Relaxed structures from a DFT study of Hf(NMe2)4 adsorbed on bare TiN(111), ending in Ti

They can include metastable forms and reference structures, such as a clean host or a free molecule. Learned potentials proposed many of the starting structures, and made any amorphous part.

A slab (C8H24HfN61O19Ti76, net moment 7.1 μB), relaxed in r2SCAN+rVV10 with the first 76 atoms held:
189
Lattice="13.0203 0 0 -6.5102 11.2759 0 0 0 32" pbc="T T F"
O 1.713 0.198 5
O 6.853 0.791 5
O 11.992 1.385 5
O 4.112 1.978 5
O 9.251 2.572 5
O 1.371 3.165 5
O 6.51 3.759 5
O -1.371 4.352 5
O 3.769 4.946 5
O 8.909 5.539 5
O 1.028 6.133 5
O 6.168 6.726 5
O -1.713 7.319 5
O 3.426 7.913 5
O -4.454 8.506 5
O 0.685 9.1 5
O 5.825 9.693 5
O -2.056 10.287 5
O 3.084 10.88 5
Ti 3.426 0.396 5.95
Ti 8.566 0.989 5.95
Ti 0.685 1.583 5.95
Ti 5.825 2.176 5.95
Ti 10.964 2.769 5.95
Ti 3.084 3.363 5.95
Ti 8.223 3.957 5.95
Ti 0.343 4.55 5.95
Ti 5.482 5.143 5.95
Ti -2.398 5.737 5.95
Ti 2.741 6.33 5.95
Ti 7.881 6.924 5.95
Ti 0 7.517 5.95
Ti 5.14 8.111 5.95
Ti -2.741 8.704 5.95
Ti 2.398 9.298 5.95
Ti -5.482 9.891 5.95
Ti -0.343 10.485 5.95
Ti 4.797 11.078 5.95
N 0 0 7.17
N 5.14 0.594 7.17
N 10.279 1.187 7.17
N 2.398 1.78 7.17
N 7.538 2.374 7.17
N -0.343 2.967 7.17
N 4.797 3.561 7.17
N 9.937 4.154 7.17
N 2.056 4.748 7.17
N 7.195 5.341 7.17
N -0.685 5.935 7.17
N 4.454 6.528 7.17
N -3.426 7.122 7.17
N 1.713 7.715 7.17
N 6.853 8.309 7.17
N -1.028 8.902 7.17
N 4.112 9.495 7.17
N -3.769 10.089 7.17
N 1.371 10.682 7.17
Ti 1.713 0.198 8.389
Ti 6.853 0.791 8.389
Ti 11.992 1.385 8.389
Ti 4.112 1.978 8.389
Ti 9.251 2.572 8.389
Ti 1.371 3.165 8.389
Ti 6.51 3.759 8.389
Ti -1.371 4.352 8.389
Ti 3.769 4.946 8.389
Ti 8.909 5.539 8.389
Ti 1.028 6.133 8.389
Ti 6.168 6.726 8.389
Ti -1.713 7.319 8.389
Ti 3.426 7.913 8.389
Ti -4.454 8.506 8.389
Ti 0.685 9.1 8.389
Ti 5.825 9.693 8.389
Ti -2.056 10.287 8.389
Ti 3.084 10.88 8.389
N 3.423 0.4 9.627
N 8.568 0.995 9.621
N 0.686 1.585 9.632
N 5.825 2.175 9.624
N 10.969 2.772 9.628
N 3.083 3.362 9.628
N 8.227 3.958 9.626
N 0.344 4.552 9.631
N 5.482 5.141 9.621
N -2.396 5.738 9.623
N 2.739 6.331 9.626
N 7.878 6.925 9.623
N -0.008 7.517 9.628
N 5.139 8.111 9.624
N -2.741 8.706 9.626
N 2.395 9.299 9.624
N -5.487 9.89 9.628
N -0.344 10.483 9.629
N 4.8 11.083 9.625
Ti 1.697 7.724 10.849
Ti -0.003 0.014 10.865
Ti 5.136 0.594 10.866
Ti 10.285 1.184 10.871
Ti 2.396 1.784 10.879
Ti 7.538 2.378 10.862
Ti -0.338 2.978 10.882
Ti 4.793 3.562 10.869
Ti 9.944 4.162 10.871
Ti 2.066 4.736 10.873
Ti 7.195 5.342 10.858
Ti -0.696 5.937 10.873
Ti 4.455 6.531 10.852
Ti -3.436 7.121 10.852
Ti 6.84 8.301 10.879
Ti -1.03 8.898 10.878
Ti 4.115 9.498 10.852
Ti -3.77 10.096 10.863
Ti 1.371 10.7 10.857
N 1.706 0.202 12.093
N 6.845 0.796 12.081
N 11.987 1.377 12.096
N 4.104 1.982 12.096
N 9.252 2.572 12.082
N 1.377 3.166 12.102
N 6.514 3.758 12.078
N -1.361 4.342 12.09
N 3.786 4.934 12.067
N 8.899 5.536 12.071
N 1.032 6.142 12.074
N 6.167 6.707 12.068
N -1.714 7.326 12.094
N 3.421 7.937 12.062
N -4.46 8.508 12.07
N 0.661 9.093 12.066
N 5.821 9.699 12.089
N -2.051 10.296 12.078
N 3.094 10.897 12.06
Ti 3.426 0.383 13.215
Ti 8.556 0.981 13.206
Ti 0.671 1.587 13.217
Ti 5.82 2.179 13.217
Ti 10.962 2.75 13.2
Ti 3.084 3.389 13.224
Ti 8.231 3.961 13.211
Ti 0.345 4.599 13.23
Ti 5.499 5.129 13.166
Ti -2.379 5.751 13.199
Ti 2.797 6.347 13.185
Ti 7.9 6.922 13.188
Ti 5.099 8.084 13.233
Ti -2.762 8.71 13.189
Ti 2.372 9.343 13.16
Ti -5.485 9.883 13.197
Ti -0.334 10.478 13.193
Ti 4.77 11.037 13.212
Ti 0.007 7.468 13.349
H 1.727 7.714 14.06
H -3.427 7.122 14.162
C -0.758 5.846 14.849
C 3.852 8.914 14.921
N 3.914 7.427 14.965
H 2.799 9.292 15.105
H -0.205 4.931 15.229
H -1.807 5.651 15.215
N -0.247 7.068 15.455
H 4.401 9.374 15.746
H 5 5.857 15.894
H -2.177 7.85 15.857
Hf 1.84 6.856 15.981
C 4.79 6.917 16.054
H 5.743 7.454 16.075
H 3.505 4.063 16.214
C -1.191 7.765 16.332
H 1.208 9.929 16.349
H -0.828 8.77 16.535
H 2.094 3.08 16.621
C 2.7 3.94 16.943
N 1.899 5.142 17.035
H 4.314 7.042 17.041
H -1.323 7.233 17.284
C 1.55 9.67 17.355
N 1.877 8.259 17.464
H 2.419 10.305 17.584
H 0.117 4.173 17.652
H 3.151 3.691 17.915
C 0.798 4.975 17.971
H 0.214 5.896 18.063
H 0.752 9.943 18.06
C 2.243 7.945 18.837
H 2.506 6.892 18.941
H 1.164 4.723 18.976
H 3.107 8.544 19.158
H 1.42 8.168 19.531

A slab (C8H24HfN61O19Ti76, net moment 8.5 μB), relaxed in r2SCAN+rVV10 with the first 76 atoms held:
189
Lattice="13.0203 0 0 -6.5102 11.2759 0 0 0 32" pbc="T T F"
O 1.713 0.198 5
O 6.853 0.791 5
O 11.992 1.385 5
O 4.112 1.978 5
O 9.251 2.572 5
O 1.371 3.165 5
O 6.51 3.759 5
O -1.371 4.352 5
O 3.769 4.946 5
O 8.909 5.539 5
O 1.028 6.133 5
O 6.168 6.726 5
O -1.713 7.319 5
O 3.426 7.913 5
O -4.454 8.506 5
O 0.685 9.1 5
O 5.825 9.693 5
O -2.056 10.287 5
O 3.084 10.88 5
Ti 3.426 0.396 5.95
Ti 8.566 0.989 5.95
Ti 0.685 1.583 5.95
Ti 5.825 2.176 5.95
Ti 10.964 2.769 5.95
Ti 3.084 3.363 5.95
Ti 8.223 3.957 5.95
Ti 0.343 4.55 5.95
Ti 5.482 5.143 5.95
Ti -2.398 5.737 5.95
Ti 2.741 6.33 5.95
Ti 7.881 6.924 5.95
Ti 0 7.517 5.95
Ti 5.14 8.111 5.95
Ti -2.741 8.704 5.95
Ti 2.398 9.298 5.95
Ti -5.482 9.891 5.95
Ti -0.343 10.485 5.95
Ti 4.797 11.078 5.95
N 0 0 7.17
N 5.14 0.594 7.17
N 10.279 1.187 7.17
N 2.398 1.78 7.17
N 7.538 2.374 7.17
N -0.343 2.967 7.17
N 4.797 3.561 7.17
N 9.937 4.154 7.17
N 2.056 4.748 7.17
N 7.195 5.341 7.17
N -0.685 5.935 7.17
N 4.454 6.528 7.17
N -3.426 7.122 7.17
N 1.713 7.715 7.17
N 6.853 8.309 7.17
N -1.028 8.902 7.17
N 4.112 9.495 7.17
N -3.769 10.089 7.17
N 1.371 10.682 7.17
Ti 1.713 0.198 8.389
Ti 6.853 0.791 8.389
Ti 11.992 1.385 8.389
Ti 4.112 1.978 8.389
Ti 9.251 2.572 8.389
Ti 1.371 3.165 8.389
Ti 6.51 3.759 8.389
Ti -1.371 4.352 8.389
Ti 3.769 4.946 8.389
Ti 8.909 5.539 8.389
Ti 1.028 6.133 8.389
Ti 6.168 6.726 8.389
Ti -1.713 7.319 8.389
Ti 3.426 7.913 8.389
Ti -4.454 8.506 8.389
Ti 0.685 9.1 8.389
Ti 5.825 9.693 8.389
Ti -2.056 10.287 8.389
Ti 3.084 10.88 8.389
N 3.429 0.397 9.626
N 8.563 0.991 9.624
N 0.683 1.585 9.627
N 5.822 2.181 9.631
N 10.961 2.772 9.63
N 3.084 3.364 9.628
N 8.223 3.958 9.631
N 0.34 4.545 9.623
N 5.485 5.144 9.63
N -2.399 5.732 9.629
N 2.741 6.33 9.625
N 7.883 6.922 9.627
N 0 7.518 9.62
N 5.14 8.109 9.625
N -2.741 8.702 9.624
N 2.399 9.301 9.622
N -5.48 9.891 9.626
N -0.345 10.488 9.626
N 4.796 11.081 9.625
Ti 0.007 -0.001 10.859
Ti 5.138 0.593 10.87
Ti 10.271 1.196 10.864
Ti 2.403 1.776 10.857
Ti 7.538 2.381 10.877
Ti -0.35 2.968 10.878
Ti 4.784 3.566 10.876
Ti 9.92 4.151 10.88
Ti 2.059 4.748 10.86
Ti 7.201 5.342 10.879
Ti -0.684 5.937 10.851
Ti 4.453 6.529 10.87
Ti -3.421 7.117 10.869
Ti 1.72 7.728 10.859
Ti 6.855 8.308 10.863
Ti -1.026 8.907 10.867
Ti 4.109 9.498 10.859
Ti -3.766 10.094 10.866
Ti 1.368 10.685 10.862
N 1.722 0.184 12.069
N 6.845 0.794 12.086
N 11.976 1.379 12.063
N 4.109 1.99 12.09
N 9.236 2.572 12.114
N 1.365 3.16 12.074
N 6.515 3.762 12.093
N -1.389 4.346 12.056
N 3.768 4.958 12.078
N 8.92 5.537 12.096
N 1.029 6.14 12.058
N 6.17 6.728 12.089
N -1.705 7.322 12.071
N 3.427 7.919 12.07
N -4.453 8.509 12.08
N 0.692 9.115 12.068
N 5.824 9.685 12.072
N -2.054 10.285 12.085
N 3.082 10.872 12.075
Ti 3.408 0.429 13.195
Ti 8.555 0.96 13.194
Ti 0.688 1.567 13.187
Ti 5.822 2.189 13.21
Ti 3.043 3.391 13.225
Ti 8.23 3.971 13.247
Ti 5.487 5.141 13.209
Ti -2.339 5.757 13.202
Ti 2.727 6.301 13.192
Ti 7.899 6.925 13.212
Ti -0.007 7.506 13.183
Ti 5.123 8.103 13.205
Ti -2.743 8.714 13.2
Ti 2.397 9.273 13.199
Ti -5.49 9.891 13.207
Ti -0.348 10.477 13.206
Ti 4.814 11.062 13.177
Ti 10.963 2.748 13.256
Ti 0.321 4.567 13.274
H -0.346 2.887 14.08
H 2.388 1.793 14.189
C 1.859 4.997 14.902
C -0.396 6.018 14.873
H 2.279 5.998 15.219
H 0.077 6.997 15.2
H 8.284 3.242 15.33
N 0.457 4.905 15.302
N 10.35 2.714 15.424
H 9.44 4.644 15.437
H -1.352 5.973 15.43
H 2.441 4.241 15.452
H 9.1 1 15.746
C 9.255 3.614 15.771
H 10.836 0.693 15.883
C 10.059 1.434 16.091
Hf -0.64 3.219 16.082
H 6.264 11.106 16.346
H -4.996 11.141 16.391
N 0.582 1.734 16.671
H 2.673 2.101 16.725
C 0.606 0.298 16.837
H 9.054 3.641 16.851
H 9.967 1.567 17.181
H -2.227 5.681 17.199
C 1.756 2.349 17.279
H 1.664 3.445 17.305
H 0.599 0.03 17.905
N -1.229 3.951 17.906
C -1.916 5.208 18.133
H 1.878 2.021 18.32
H -2.823 5.068 18.739
H -1.276 5.927 18.665
H -0.441 2.359 19.038
C -0.932 3.322 19.181
H 11.169 3.149 19.761
H -0.278 3.954 19.801

A slab (N57O19Ti76, net moment 14.6 μB), relaxed in r2SCAN+rVV10 with the first 76 atoms held:
152
Lattice="13.0203 0 0 -6.5102 11.2759 0 0 0 25" pbc="T T F"
O 1.713 0.198 5
O 6.853 0.791 5
O 11.992 1.385 5
O 4.112 1.978 5
O 9.251 2.572 5
O 1.371 3.165 5
O 6.51 3.759 5
O -1.371 4.352 5
O 3.769 4.946 5
O 8.909 5.539 5
O 1.028 6.133 5
O 6.168 6.726 5
O -1.713 7.319 5
O 3.426 7.913 5
O -4.454 8.506 5
O 0.685 9.1 5
O 5.825 9.693 5
O -2.056 10.287 5
O 3.084 10.88 5
Ti 3.426 0.396 5.95
Ti 8.566 0.989 5.95
Ti 0.685 1.583 5.95
Ti 5.825 2.176 5.95
Ti 10.964 2.769 5.95
Ti 3.084 3.363 5.95
Ti 8.223 3.957 5.95
Ti 0.343 4.55 5.95
Ti 5.482 5.143 5.95
Ti -2.398 5.737 5.95
Ti 2.741 6.33 5.95
Ti 7.881 6.924 5.95
Ti 0 7.517 5.95
Ti 5.14 8.111 5.95
Ti -2.741 8.704 5.95
Ti 2.398 9.298 5.95
Ti -5.482 9.891 5.95
Ti -0.343 10.485 5.95
Ti 4.797 11.078 5.95
N 0 0 7.17
N 5.14 0.594 7.17
N 10.279 1.187 7.17
N 2.398 1.78 7.17
N 7.538 2.374 7.17
N -0.343 2.967 7.17
N 4.797 3.561 7.17
N 9.937 4.154 7.17
N 2.056 4.748 7.17
N 7.195 5.341 7.17
N -0.685 5.935 7.17
N 4.454 6.528 7.17
N -3.426 7.122 7.17
N 1.713 7.715 7.17
N 6.853 8.309 7.17
N -1.028 8.902 7.17
N 4.112 9.495 7.17
N -3.769 10.089 7.17
N 1.371 10.682 7.17
Ti 1.713 0.198 8.389
Ti 6.853 0.791 8.389
Ti 11.992 1.385 8.389
Ti 4.112 1.978 8.389
Ti 9.251 2.572 8.389
Ti 1.371 3.165 8.389
Ti 6.51 3.759 8.389
Ti -1.371 4.352 8.389
Ti 3.769 4.946 8.389
Ti 8.909 5.539 8.389
Ti 1.028 6.133 8.389
Ti 6.168 6.726 8.389
Ti -1.713 7.319 8.389
Ti 3.426 7.913 8.389
Ti -4.454 8.506 8.389
Ti 0.685 9.1 8.389
Ti 5.825 9.693 8.389
Ti -2.056 10.287 8.389
Ti 3.084 10.88 8.389
N 3.426 0.396 9.627
N 8.566 0.989 9.628
N 0.684 1.583 9.628
N 5.825 2.177 9.627
N 10.964 2.77 9.628
N 3.083 3.364 9.627
N 8.223 3.957 9.627
N 0.343 4.551 9.627
N 5.482 5.145 9.628
N -2.399 5.738 9.627
N 2.741 6.332 9.628
N 7.88 6.925 9.628
N 0 7.519 9.628
N 5.139 8.112 9.628
N -2.741 8.705 9.627
N 2.398 9.299 9.628
N -5.483 9.892 9.628
N -0.342 10.485 9.628
N 4.797 11.079 9.628
Ti -0.002 0.002 10.866
Ti 5.139 0.596 10.866
Ti 10.279 1.188 10.866
Ti 2.397 1.782 10.866
Ti 7.538 2.375 10.866
Ti -0.344 2.969 10.866
Ti 4.796 3.563 10.866
Ti 9.936 4.156 10.866
Ti 2.055 4.751 10.866
Ti 7.194 5.344 10.867
Ti -0.686 5.937 10.866
Ti 4.454 6.531 10.866
Ti -3.427 7.124 10.866
Ti 1.713 7.718 10.866
Ti 6.851 8.31 10.866
Ti -1.028 8.904 10.866
Ti 4.111 9.498 10.868
Ti -3.771 10.091 10.866
Ti 1.371 10.684 10.866
N 1.712 0.199 12.082
N 6.852 0.792 12.082
N 11.991 1.385 12.086
N 4.111 1.979 12.084
N 9.25 2.572 12.082
N 1.369 3.166 12.082
N 6.509 3.76 12.082
N -1.371 4.353 12.083
N 3.768 4.947 12.082
N 8.907 5.54 12.083
N 1.027 6.134 12.082
N 6.166 6.728 12.086
N -1.714 7.321 12.083
N 3.425 7.914 12.084
N -4.456 8.508 12.082
N 0.685 9.101 12.086
N 5.824 9.694 12.084
N -2.056 10.287 12.082
N 3.083 10.881 12.084
Ti 3.426 0.394 13.208
Ti 8.566 0.99 13.208
Ti 0.686 1.582 13.208
Ti 5.827 2.176 13.208
Ti 10.963 2.77 13.208
Ti 3.083 3.364 13.208
Ti 8.224 3.955 13.208
Ti 0.344 4.55 13.208
Ti 5.481 5.143 13.208
Ti -2.398 5.736 13.208
Ti 2.741 6.33 13.208
Ti 7.883 6.925 13.208
Ti 0.001 7.515 13.209
Ti 5.139 8.112 13.211
Ti -2.742 8.705 13.208
Ti 2.4 9.298 13.211
Ti -5.481 9.891 13.208
Ti -0.342 10.486 13.208
Ti 4.796 11.076 13.211

A slab (C8H24HfN61O19Ti76, net moment 7.7 μB), relaxed in rev-vdW-DF2 with the first 76 atoms held:
189
Lattice="13.0385 0 0 -6.5193 11.2917 0 0 0 32.0448" pbc="T T F"
O 1.715 0.198 5.007
O 6.863 0.792 5.007
O 12.009 1.387 5.007
O 4.118 1.981 5.007
O 9.264 2.576 5.007
O 1.373 3.169 5.007
O 6.519 3.764 5.007
O -1.373 4.358 5.007
O 3.774 4.953 5.007
O 8.921 5.547 5.007
O 1.029 6.142 5.007
O 6.177 6.735 5.007
O -1.715 7.329 5.007
O 3.431 7.924 5.007
O -4.46 8.518 5.007
O 0.686 9.113 5.007
O 5.833 9.707 5.007
O -2.059 10.301 5.007
O 3.088 10.895 5.007
Ti 3.431 0.397 5.958
Ti 8.578 0.99 5.958
Ti 0.686 1.585 5.958
Ti 5.833 2.179 5.958
Ti 10.979 2.773 5.958
Ti 3.088 3.368 5.958
Ti 8.234 3.962 5.958
Ti 0.344 4.556 5.958
Ti 5.49 5.15 5.958
Ti -2.401 5.745 5.958
Ti 2.745 6.339 5.958
Ti 7.892 6.934 5.958
Ti 0 7.527 5.958
Ti 5.147 8.122 5.958
Ti -2.745 8.716 5.958
Ti 2.401 9.311 5.958
Ti -5.49 9.905 5.958
Ti -0.344 10.5 5.958
Ti 4.804 11.094 5.958
N 0 0 7.18
N 5.147 0.595 7.18
N 10.293 1.189 7.18
N 2.401 1.782 7.18
N 7.549 2.377 7.18
N -0.344 2.971 7.18
N 4.804 3.566 7.18
N 9.951 4.16 7.18
N 2.059 4.755 7.18
N 7.205 5.348 7.18
N -0.686 5.943 7.18
N 4.46 6.537 7.18
N -3.431 7.132 7.18
N 1.715 7.726 7.18
N 6.863 8.321 7.18
N -1.029 8.915 7.18
N 4.118 9.508 7.18
N -3.774 10.103 7.18
N 1.373 10.697 7.18
Ti 1.715 0.198 8.401
Ti 6.863 0.792 8.401
Ti 12.009 1.387 8.401
Ti 4.118 1.981 8.401
Ti 9.264 2.576 8.401
Ti 1.373 3.169 8.401
Ti 6.519 3.764 8.401
Ti -1.373 4.358 8.401
Ti 3.774 4.953 8.401
Ti 8.921 5.547 8.401
Ti 1.029 6.142 8.401
Ti 6.177 6.735 8.401
Ti -1.715 7.329 8.401
Ti 3.431 7.924 8.401
Ti -4.46 8.518 8.401
Ti 0.686 9.113 8.401
Ti 5.833 9.707 8.401
Ti -2.059 10.301 8.401
Ti 3.088 10.895 8.401
N 3.432 0.397 9.634
N 8.579 0.99 9.642
N 0.684 1.584 9.636
N 5.833 2.183 9.636
N 10.978 2.774 9.637
N 3.087 3.369 9.636
N 8.235 3.964 9.636
N 0.343 4.556 9.637
N 5.489 5.154 9.637
N -2.401 5.746 9.638
N 2.745 6.343 9.643
N 7.894 6.935 9.637
N 0.001 7.527 9.639
N 5.146 8.124 9.637
N -2.744 8.718 9.637
N 2.403 9.311 9.638
N -5.493 9.906 9.641
N -0.342 10.5 9.636
N 4.802 11.093 9.638
Ti 13.031 0.011 10.878
Ti 5.15 0.599 10.872
Ti 10.303 1.194 10.878
Ti 2.399 1.78 10.876
Ti 7.549 2.38 10.872
Ti -0.347 2.965 10.883
Ti 4.8 3.574 10.879
Ti 9.948 4.161 10.879
Ti 2.058 4.758 10.873
Ti 7.201 5.357 10.882
Ti -0.682 5.944 10.882
Ti 4.471 6.54 10.88
Ti -3.429 7.134 10.877
Ti 1.708 7.736 10.88
Ti 6.861 8.311 10.878
Ti -1.022 8.916 10.882
Ti 4.115 9.507 10.891
Ti -3.775 10.107 10.872
Ti 1.367 10.69 10.88
N 1.712 0.196 12.103
N 6.863 0.796 12.098
N 4.117 1.983 12.101
N 9.261 2.575 12.104
N 1.369 3.165 12.101
N 6.515 3.769 12.102
N -1.374 4.356 12.106
N 3.772 4.958 12.108
N 8.922 5.551 12.103
N 1.032 6.143 12.11
N 6.179 6.734 12.146
N -1.714 7.331 12.107
N 3.431 7.927 12.096
N -4.459 8.522 12.099
N 0.683 9.114 12.146
N 5.833 9.708 12.091
N -2.056 10.304 12.097
N 3.086 10.896 12.093
N 12.008 1.39 12.151
Ti 3.44 0.397 13.21
Ti 8.563 0.999 13.182
Ti 0.711 1.592 13.217
Ti 5.83 2.183 13.213
Ti 10.966 2.8 13.216
Ti 3.083 3.359 13.21
Ti 8.227 3.969 13.211
Ti 0.343 4.545 13.212
Ti 5.491 5.128 13.223
Ti -2.4 5.745 13.221
Ti 2.741 6.331 13.178
Ti 7.924 6.928 13.211
Ti -0.02 7.512 13.221
Ti -2.739 8.724 13.213
Ti -5.476 9.901 13.179
Ti -0.367 10.519 13.21
Ti 5.144 8.143 13.261
Ti 2.42 9.321 13.266
Ti 4.789 11.064 13.253
N 11.51 0.225 15.434
H 0.236 1.452 15.401
H 11.148 2.345 15.428
H 5.648 5.588 15.416
H 0.254 7.888 15.4
H 3.93 6.177 15.531
H 1.871 7.045 15.466
N 5.415 7.724 15.468
N 1.965 9.19 15.479
H -5.985 10.954 15.54
H 9.668 1.304 15.578
H 7.474 7.14 15.687
Hf 4.127 9.484 15.727
H 0.125 10.268 15.744
C -0.145 0.478 15.836
C 4.966 6.384 15.847
C 1.309 7.929 15.816
C 10.729 1.387 15.862
H 7.165 8.89 15.86
H 1.601 11.247 15.936
C 6.745 7.897 16.076
C 1.175 10.252 16.127
H -0.026 0.632 16.929
H 5.034 6.199 16.939
H 1.141 7.805 16.907
H 10.772 1.564 16.956
H 6.71 7.758 17.176
H 1.111 10.096 17.224
H 3.35 7.701 17.697
N 4.211 9.644 17.809
H 11.56 0.211 18.365
C 3.683 8.446 18.444
C 4.638 10.588 18.818
H 4.439 7.943 19.081
H 2.805 8.667 19.087
H 5.427 10.162 19.472
H 3.8 10.886 19.483

A slab (C8H24HfN61O19Ti76, net moment 9.1 μB), relaxed in vdW-DF2 with the first 76 atoms held:
189
Lattice="13.3432 0 0 -6.6716 11.5556 0 0 0 32.7936" pbc="T T F"
O 1.756 0.203 5.124
O 7.023 0.811 5.124
O 12.289 1.419 5.124
O 4.214 2.027 5.124
O 9.48 2.636 5.124
O 1.405 3.243 5.124
O 6.671 3.852 5.124
O -1.405 4.46 5.124
O 3.862 5.069 5.124
O 9.13 5.676 5.124
O 1.054 6.285 5.124
O 6.321 6.893 5.124
O -1.756 7.5 5.124
O 3.511 8.109 5.124
O -4.564 8.717 5.124
O 0.702 9.326 5.124
O 5.97 9.933 5.124
O -2.107 10.542 5.124
O 3.16 11.15 5.124
Ti 3.511 0.406 6.098
Ti 8.778 1.014 6.098
Ti 0.702 1.622 6.098
Ti 5.97 2.23 6.098
Ti 11.236 2.838 6.098
Ti 3.16 3.446 6.098
Ti 8.427 4.055 6.098
Ti 0.351 4.663 6.098
Ti 5.618 5.271 6.098
Ti -2.457 5.879 6.098
Ti 2.809 6.487 6.098
Ti 8.076 7.096 6.098
Ti 0 7.703 6.098
Ti 5.267 8.312 6.098
Ti -2.809 8.92 6.098
Ti 2.458 9.529 6.098
Ti -5.618 10.136 6.098
Ti -0.352 10.745 6.098
Ti 4.916 11.353 6.098
N 0 0 7.348
N 5.268 0.609 7.348
N 10.534 1.216 7.348
N 2.458 1.824 7.348
N 7.725 2.433 7.348
N -0.352 3.041 7.348
N 4.916 3.649 7.348
N 10.183 4.257 7.348
N 2.107 4.866 7.348
N 7.373 5.473 7.348
N -0.702 6.082 7.348
N 4.564 6.69 7.348
N -3.511 7.299 7.348
N 1.756 7.906 7.348
N 7.023 8.515 7.348
N -1.054 9.123 7.348
N 4.214 9.73 7.348
N -3.862 10.339 7.348
N 1.405 10.947 7.348
Ti 1.756 0.203 8.597
Ti 7.023 0.811 8.597
Ti 12.289 1.419 8.597
Ti 4.214 2.027 8.597
Ti 9.48 2.636 8.597
Ti 1.405 3.243 8.597
Ti 6.671 3.852 8.597
Ti -1.405 4.46 8.597
Ti 3.862 5.069 8.597
Ti 9.13 5.676 8.597
Ti 1.054 6.285 8.597
Ti 6.321 6.893 8.597
Ti -1.756 7.5 8.597
Ti 3.511 8.109 8.597
Ti -4.564 8.717 8.597
Ti 0.702 9.326 8.597
Ti 5.97 9.933 8.597
Ti -2.107 10.542 8.597
Ti 3.16 11.15 8.597
N 3.511 0.406 9.854
N 8.782 1.009 9.864
N 0.698 1.617 9.859
N 5.97 2.232 9.854
N 11.234 2.834 9.859
N 3.159 3.448 9.854
N 8.427 4.055 9.855
N 0.351 4.663 9.855
N 5.616 5.277 9.859
N -2.458 5.88 9.855
N 2.811 6.495 9.864
N 8.074 7.1 9.859
N 0.004 7.705 9.86
N 5.263 8.318 9.869
N -2.809 8.922 9.855
N 2.464 9.53 9.869
N -5.625 10.137 9.865
N -0.346 10.745 9.858
N 4.913 11.348 9.869
Ti 13.327 0.011 11.141
Ti 5.27 0.613 11.12
Ti 10.55 1.215 11.141
Ti 2.457 1.822 11.121
Ti 7.725 2.432 11.117
Ti -0.353 3.038 11.124
Ti 4.912 3.655 11.123
Ti 10.18 4.258 11.123
Ti 2.108 4.87 11.117
Ti 7.37 5.479 11.125
Ti -0.699 6.083 11.124
Ti 4.581 6.698 11.139
Ti -3.51 7.302 11.122
Ti 1.748 7.925 11.139
Ti 7.012 8.504 11.141
Ti -1.048 9.126 11.126
Ti -3.866 10.342 11.118
Ti 1.402 10.933 11.139
Ti 4.214 9.732 11.186
N 1.752 0.204 12.378
N 7.022 0.812 12.376
N 12.288 1.42 12.431
N 4.212 2.029 12.378
N 9.481 2.635 12.378
N 1.406 3.246 12.373
N 6.671 3.851 12.374
N -1.405 4.463 12.375
N 3.863 5.073 12.38
N 9.132 5.677 12.374
N 1.054 6.289 12.38
N 6.321 6.894 12.434
N -1.758 7.502 12.377
N 3.513 8.116 12.399
N -4.567 8.718 12.376
N 0.699 9.327 12.436
N 5.962 9.935 12.406
N -2.111 10.545 12.373
N 3.163 11.146 12.403
Ti 3.514 0.409 13.516
Ti 8.764 1.03 13.483
Ti 0.729 1.646 13.505
Ti 5.965 2.231 13.516
Ti 11.235 2.876 13.507
Ti 3.16 3.443 13.514
Ti 8.425 4.056 13.515
Ti 0.353 4.659 13.513
Ti 5.627 5.234 13.511
Ti -2.457 5.879 13.524
Ti 2.803 6.473 13.48
Ti 8.113 7.078 13.504
Ti -0.035 7.683 13.512
Ti -2.809 8.924 13.515
Ti -5.599 10.137 13.484
Ti -0.389 10.763 13.504
Ti 5.259 8.324 13.644
Ti 2.47 9.533 13.636
Ti 4.907 11.339 13.643
N 2 9.462 15.936
N 11.734 0.165 15.995
H 5.626 5.807 16.009
N 5.514 7.955 15.951
H 0.352 8.077 15.96
H 0.207 1.31 16.084
H 11.327 2.275 16.061
H 1.952 7.322 16.126
H 9.89 1.247 16.18
H 3.983 6.461 16.156
Hf 4.185 9.705 16.235
H 0.154 10.533 16.223
H -6.232 11.116 16.201
H 7.552 7.334 16.257
H 7.314 9.081 16.275
H 1.599 11.543 16.277
C 5.023 6.633 16.435
C 1.362 8.198 16.401
C -0.218 0.377 16.495
C 10.934 1.329 16.478
C 6.864 8.136 16.573
C 1.205 10.567 16.556
H 5.117 6.54 17.526
H 1.211 8.194 17.489
H -0.184 0.475 17.588
H 10.976 1.434 17.571
H 6.799 8.104 17.67
H 1.206 10.486 17.653
H 3.297 7.708 18.381
N 4.147 9.668 18.371
H 11.632 0.001 18.91
C 3.622 8.483 19.077
C 4.56 10.659 19.376
H 4.383 8.037 19.736
H 2.757 8.742 19.709
H 5.336 10.254 20.044
H 3.713 10.962 20.012
